Relaxed surfaces of BaHgSe2 (Pca21)

Miller indices refer to the conventional cell with roughly a = 8.1 Å, b = 7.9 Å, c = 7.8 Å. A slab's termination, or an adsorbate's site, needn't be the most stable one. Unless it was free, the lattice is the bulk crystal's, which may come from another functional.

A (010) slab (8 Ba, 8 Hg and 16 Se atoms), relaxed in r2SCAN+rVV10:
32
Lattice="7.7946 0 0 0 8.08 0 0 0 30.5872" pbc="T T F"
Se 4.956 1.103 7.907
Se 1.058 2.937 7.907
Hg 7.521 4.41 9.295
Hg 3.624 7.71 9.295
Ba 7.614 0.436 9.549
Ba 3.717 3.604 9.549
Se 5.934 5.804 10.627
Se 2.037 6.316 10.627
Se 6.171 1.822 12.048
Se 2.274 2.218 12.048
Ba 0.066 4.5 13.065
Ba 3.963 7.62 13.065
Hg 7.748 0.559 13.524
Hg 3.85 3.481 13.524
Se 5.129 5.132 14.85
Se 1.232 6.988 14.85
Se 5.129 1.092 15.737
Se 1.232 2.948 15.737
Hg 7.748 4.599 17.064
Hg 3.85 7.521 17.064
Ba 0.066 0.46 17.522
Ba 3.963 3.58 17.522
Se 6.171 5.862 18.54
Se 2.274 6.258 18.54
Se 5.934 1.764 19.96
Se 2.037 2.276 19.96
Ba 7.614 4.476 21.038
Ba 3.717 7.644 21.038
Hg 7.521 0.37 21.292
Hg 3.624 3.67 21.292
Se 4.956 5.143 22.68
Se 1.058 6.977 22.68

A (010) slab (8 Ba, 8 Hg and 16 Se atoms), relaxed in r2SCAN+rVV10 with the first 12 atoms held:
32
Lattice="7.7946 0 0 0 8.08 0 0 0 30.1493" pbc="T T F"
Hg 7.62 4.642 12.897
Hg 3.722 7.478 12.897
Ba 0 0.451 13.378
Ba 3.897 3.589 13.378
Se 6.04 5.905 14.393
Se 2.143 6.215 14.393
Se 6.04 1.865 15.756
Se 2.143 2.175 15.756
Ba 0 4.491 16.772
Ba 3.897 7.629 16.772
Hg 7.62 0.602 17.252
Hg 3.722 3.438 17.252
Se 6.025 1.762 7.856
Se 2.127 2.278 7.856
Ba 7.709 4.253 9.04
Ba 3.812 7.867 9.04
Hg 7.655 0.526 9.245
Hg 3.758 3.514 9.245
Se 4.996 5.196 10.596
Se 1.098 6.924 10.596
Se 5.031 1.088 11.657
Se 1.134 2.952 11.657
Se 5.031 5.128 18.492
Se 1.134 6.992 18.492
Se 4.996 1.156 19.553
Se 1.098 2.884 19.553
Hg 7.655 4.566 20.904
Hg 3.758 7.554 20.904
Ba 7.709 0.213 21.109
Ba 3.812 3.827 21.109
Se 6.025 5.802 22.293
Se 2.127 6.318 22.293

A (100) slab (8 Ba, 8 Hg and 16 Se atoms), relaxed in r2SCAN+rVV10 with the first 14 atoms held:
32
Lattice="7.7946 0 0 0 7.8565 0 0 0 31.6494" pbc="T T F"
Se 5.013 3.465 12.731
Hg 7.62 5.679 13.203
Ba 0 1.697 13.354
Ba 3.897 6.159 14.256
Hg 3.722 2.178 14.407
Se 1.116 4.391 14.879
Se 2.143 0.682 15.669
Se 6.04 0.682 15.98
Se 5.013 4.391 16.771
Hg 7.62 2.178 17.243
Ba 0 6.159 17.394
Ba 3.897 1.697 18.296
Hg 3.722 5.679 18.447
Se 1.116 3.465 18.919
Se 5.999 0.703 7.999
Se 4.935 4.403 8.666
Hg 7.388 2.19 9.338
Ba 7.52 6.148 9.38
Ba 3.859 1.819 10.21
Hg 3.696 5.781 10.271
Se 1.078 3.519 10.796
Se 2.092 7.245 11.533
Se 6.015 7.192 11.999
Se 2.118 7.192 19.65
Se 5.989 7.245 20.116
Se 4.975 3.519 20.853
Ba 7.756 1.819 21.439
Hg 7.593 5.781 21.378
Hg 3.491 2.19 22.312
Ba 3.623 6.148 22.27
Se 1.038 4.403 22.983
Se 2.102 0.703 23.65

A (001) slab (8 Ba, 8 Hg and 16 Se atoms), relaxed in r2SCAN+rVV10 with the first 12 atoms held:
32
Lattice="7.8565 0 0 0 8.08 0 0 0 30.3624" pbc="T T F"
Hg 5.679 3.438 13.377
Hg 2.178 7.478 13.377
Ba 1.697 3.589 13.552
Ba 6.159 7.629 13.552
Se 3.465 1.074 14.668
Se 4.391 5.114 14.668
Se 7.175 1.865 15.695
Se 0.682 5.905 15.695
Hg 5.679 0.602 17.274
Hg 2.178 4.642 17.274
Ba 1.697 0.451 17.449
Ba 6.159 4.491 17.449
Se 7.148 1.567 7.969
Se 0.709 5.607 7.969
Ba 1.741 0.112 9.523
Hg 5.818 0.175 9.467
Hg 2.039 4.215 9.467
Ba 6.116 4.152 9.523
Se 3.402 2.678 10.847
Se 4.454 6.718 10.847
Se 7.194 2.164 11.882
Se 0.663 6.203 11.882
Se 3.469 2.991 18.614
Se 4.387 7.031 18.614
Se 7.251 2.348 19.873
Se 0.605 6.388 19.873
Hg 5.687 3.743 21.212
Hg 2.169 7.783 21.212
Ba 1.945 3.793 21.287
Ba 5.912 7.833 21.287
Se 3.413 1.279 22.604
Se 4.444 5.319 22.604

A (210) slab (12 Ba, 12 Hg and 24 Se atoms), relaxed in r2SCAN+rVV10 with the first 20 atoms held:
48
Lattice="7.7946 0 0 0 17.6687 0 0 0 26.9258" pbc="T T F"
Hg 3.722 3.509 11.401
Se 6.04 9.081 11.493
Se 2.143 1.601 11.84
Hg 7.62 7.173 11.932
Se 6.04 1.459 12.116
Ba 0 16.366 12.286
Se 1.116 13.272 12.41
Se 1.116 5.261 12.833
Hg 3.722 15.457 13.003
Ba 3.897 7.119 13.088
Ba 0 10.55 13.838
Hg 7.62 2.212 13.923
Se 5.013 12.407 14.093
Se 5.013 4.396 14.516
Ba 3.897 1.303 14.64
Se 2.143 16.21 14.809
Hg 3.722 10.496 14.994
Se 6.04 16.068 15.086
Se 2.143 8.588 15.433
Hg 7.62 14.16 15.524
Se 6.061 1.683 7.999
Se 0.42 6.246 8.496
Se 6.101 12.091 8.553
Hg 7.59 17.55 8.596
Ba 7.743 9.357 8.892
Se 1.294 15.771 9.322
Hg 2.548 6.671 9.739
Ba 3.898 17.625 9.663
Ba 7.598 3.578 10.169
Se 4.807 5.497 10.374
Hg 7.536 12.915 10.369
Se 5.09 15.004 10.99
Se 2.219 9.138 11.064
Ba 3.963 11.874 11.052
Se 1.193 2.665 15.936
Ba 0.065 5.795 15.874
Se 6.116 8.531 15.862
Hg 3.639 4.753 16.556
Se 0.91 12.172 16.551
Ba 3.701 14.091 16.757
Hg 6.445 10.997 17.187
Ba 0 0.044 17.262
Se 5.191 1.897 17.604
Ba 3.845 8.312 18.034
Hg 3.692 0.119 18.329
Se 2.204 5.577 18.373
Se 4.317 11.423 18.43
Se 2.164 15.986 18.927
